Relaxed structures: Pnma PrScO3(100) on P42/mnm SnO2(100)

1 cell of PrScO3(100) on 3 of SnO2(100), with [001] along [01-1]; the film is strained by +3.4% and −2.0% in the plane and −0.7% along its normal. The learned potential PET-MAD placed the film on the substrate, for up to three pairs of terminations. DFT then relaxed up to 6 Å on each side of the interface, with the rest of the substrate held and the rest of the film rigid, and the same atoms of each slab alone.

The interface (90 O, 14 Pr, 14 Sc and 24 Sn atoms), relaxed in r2SCAN+rVV10:
142
Lattice="3.2048 4.7519 0 -6.4097 4.7519 0 0 0 51.84" pbc="T T F"
O -0.001 1.725 6.551
O -3.206 6.477 6.551
O -0.001 6.477 6.551
Sn -1.603 2.321 7.585
Sn -4.808 7.073 7.585
Sn -1.603 7.073 7.585
O -3.205 3.425 8.444
O 0 3.425 8.444
O -3.205 8.177 8.444
O -4.809 5.725 9.102
O -1.604 5.725 9.102
O 1.601 5.725 9.102
Sn -0.001 0.005 9.987
Sn -3.206 4.757 9.987
Sn -0.001 4.757 9.987
O -4.809 3.822 10.894
O -1.604 3.822 10.894
O 1.601 3.822 10.894
O 0 1.451 11.446
O -3.205 6.203 11.446
O 0 6.203 11.446
Sn -1.602 2.376 12.359
Sn 1.602 2.376 12.359
Sn -1.602 7.128 12.359
O -3.205 3.299 13.282
O 0 3.3 13.282
O -3.205 8.052 13.282
O -4.807 5.676 13.811
O -1.602 5.676 13.811
O 1.602 5.676 13.811
Sn 0 0 14.735
Sn -3.205 4.752 14.735
Sn 0 4.752 14.735
O -4.807 3.828 15.658
O -1.602 3.828 15.658
O 1.602 3.828 15.658
O 0 1.452 16.187
O -3.205 6.204 16.187
O 0 6.204 16.187
Sn -1.602 2.376 17.111
Sn 1.602 2.376 17.111
Sn -1.602 7.128 17.111
O -3.205 3.299 18.034
O 0 3.3 18.034
O -3.205 8.052 18.034
O -4.807 5.676 18.563
O -1.602 5.676 18.563
O 1.602 5.676 18.563
Sn 0 0 19.487
Sn -3.205 4.752 19.487
Sn 0 4.752 19.487
O -4.813 3.81 20.38
O -1.596 3.815 20.4
O 1.602 3.844 20.411
O 0.003 6.176 20.939
O 0.029 1.451 20.965
O -3.236 6.198 20.95
Sn -1.582 2.344 21.849
Sn -1.624 7.109 21.828
Sn 1.602 2.446 21.896
O -3.2 3.291 22.646
O -3.19 8.138 22.745
O -0.024 3.333 22.841
O -1.622 5.715 23.325
O 1.59 5.731 23.395
O -4.769 5.798 23.373
Sn -3.215 4.661 24.063
Sn 0.014 0.041 24.272
Sn -0.02 4.777 24.35
O -4.744 3.783 25.001
O -1.768 3.928 25.242
O 1.638 3.873 25.296
O -0.212 5.992 25.944
O 0.278 1.097 25.985
Sc 1.427 2.551 26.974
Sc -1.569 4.945 27.121
O -3.036 6.475 27.12
Pr -5.072 3.808 27.304
Pr -1.628 1.48 27.375
O -0.293 3.405 27.602
O -2.947 3.767 28.219
O 2.178 4.008 28.472
O -5.298 5.886 28.509
O -0.758 5.791 28.832
Pr -3.239 6.094 29.695
O -1.332 1.879 29.84
Sc -0.027 0.306 30.023
Sc -3.235 2.606 30.009
Pr 0.003 3.841 30.06
O -1.977 8.101 30.079
O -2.619 4.276 31.084
O -5.109 6.094 31.195
O 2.204 4.249 31.681
O -0.351 6.166 31.666
Pr -4.836 3.835 32.532
O -0.388 3.32 32.605
Sc 1.559 2.598 32.82
Sc -1.648 4.974 32.82
O -2.907 6.627 33.033
Pr -1.665 1.363 33.104
O -2.942 3.779 33.969
O -5.49 5.698 33.957
O 1.862 3.782 34.552
O -0.686 5.699 34.565
Pr -3.266 6.112 35.42
O -1.305 1.873 35.489
Sc -0.044 0.22 35.7
Sc -3.248 2.597 35.701
O -1.99 8.072 35.915
Pr -0.026 3.836 35.989
O -2.608 4.25 36.842
O -5.156 6.167 36.855
O 2.204 4.249 37.448
O -0.351 6.166 37.433
Pr -4.836 3.835 38.299
O -0.388 3.32 38.372
Sc 1.559 2.598 38.587
Sc -1.648 4.974 38.587
O -2.907 6.627 38.8
Pr -1.665 1.363 38.871
O -2.942 3.779 39.736
O -5.49 5.698 39.724
O 1.862 3.782 40.319
O -0.686 5.699 40.331
Pr -3.259 6.12 41.187
O -1.34 1.853 41.37
Sc -0.059 0.184 41.498
Sc -3.284 2.584 41.494
O -1.989 8.071 41.696
Pr -0.014 3.873 41.778
O -2.606 4.258 42.588
O -5.165 6.171 42.593
O 2.166 4.199 43.224
O -0.432 6.1 43.198
O -0.29 3.447 44.228
Pr -4.931 3.763 44.216
Sc 1.526 2.38 44.306
Sc -1.84 4.88 44.317
Pr -1.626 1.532 44.525
O -2.954 6.581 44.646
O 0.519 0.915 45.247
O -2.881 3.424 45.252

The strained slab of Pnma PrScO3(100) alone (42 O, 14 Pr and 14 Sc atoms), relaxed in r2SCAN+rVV10:
70
Lattice="3.2048 4.7519 0 -6.4097 4.7519 0 0 0 33.6" pbc="T T F"
O 2.578 4.294 7.299
O -0.407 6.52 7.293
O -0.358 3.346 7.879
Pr -4.893 3.648 8.061
Sc 1.579 2.823 8.206
Sc -1.448 5.066 8.192
O -3.012 6.494 8.297
Pr -1.572 1.427 8.367
O -2.858 3.878 9.347
O -5.437 5.749 9.315
O 1.849 3.799 9.924
O -0.666 5.686 9.929
Pr -3.294 6.052 10.712
O -1.291 1.899 10.826
Sc -0.032 0.252 11.022
Sc -3.219 2.613 11.025
O -1.975 8.062 11.099
Pr -0.035 3.85 11.342
O -2.649 4.254 12.203
O -5.152 6.1 12.225
O 2.205 4.246 12.771
O -0.349 6.163 12.756
Pr -4.834 3.832 13.622
O -0.387 3.317 13.695
Sc 1.56 2.595 13.909
Sc -1.647 4.971 13.91
O -2.906 6.624 14.123
Pr -1.663 1.36 14.194
O -5.489 5.695 15.047
O -2.941 3.776 15.059
O 1.864 3.779 15.642
O -0.685 5.696 15.655
Pr -3.265 6.109 16.51
O -1.304 1.87 16.578
Sc -0.043 0.217 16.79
Sc -3.247 2.594 16.791
O -1.989 8.069 17.005
Pr -0.025 3.833 17.079
O -2.607 4.247 17.932
O -5.155 6.164 17.945
O 2.205 4.246 18.538
O -0.349 6.163 18.523
Pr -4.834 3.832 19.389
O -0.387 3.317 19.462
Sc 1.56 2.595 19.677
Sc -1.647 4.971 19.677
O -2.906 6.624 19.89
Pr -1.663 1.36 19.96
O -2.941 3.776 20.826
O -5.489 5.695 20.814
O 1.864 3.779 21.409
O -0.685 5.696 21.422
Pr -3.258 6.117 22.276
O -1.339 1.85 22.46
Sc -0.057 0.181 22.588
Sc -3.283 2.581 22.584
O -1.987 8.068 22.786
Pr -0.012 3.87 22.867
O -2.604 4.255 23.678
O -5.163 6.168 23.683
O 2.167 4.196 24.314
O -0.431 6.097 24.288
O -0.289 3.444 25.318
Pr -4.93 3.76 25.306
Sc 1.527 2.377 25.396
Sc -1.838 4.878 25.407
Pr -1.625 1.528 25.615
O -2.952 6.578 25.736
O 0.52 0.912 26.337
O -2.88 3.421 26.342
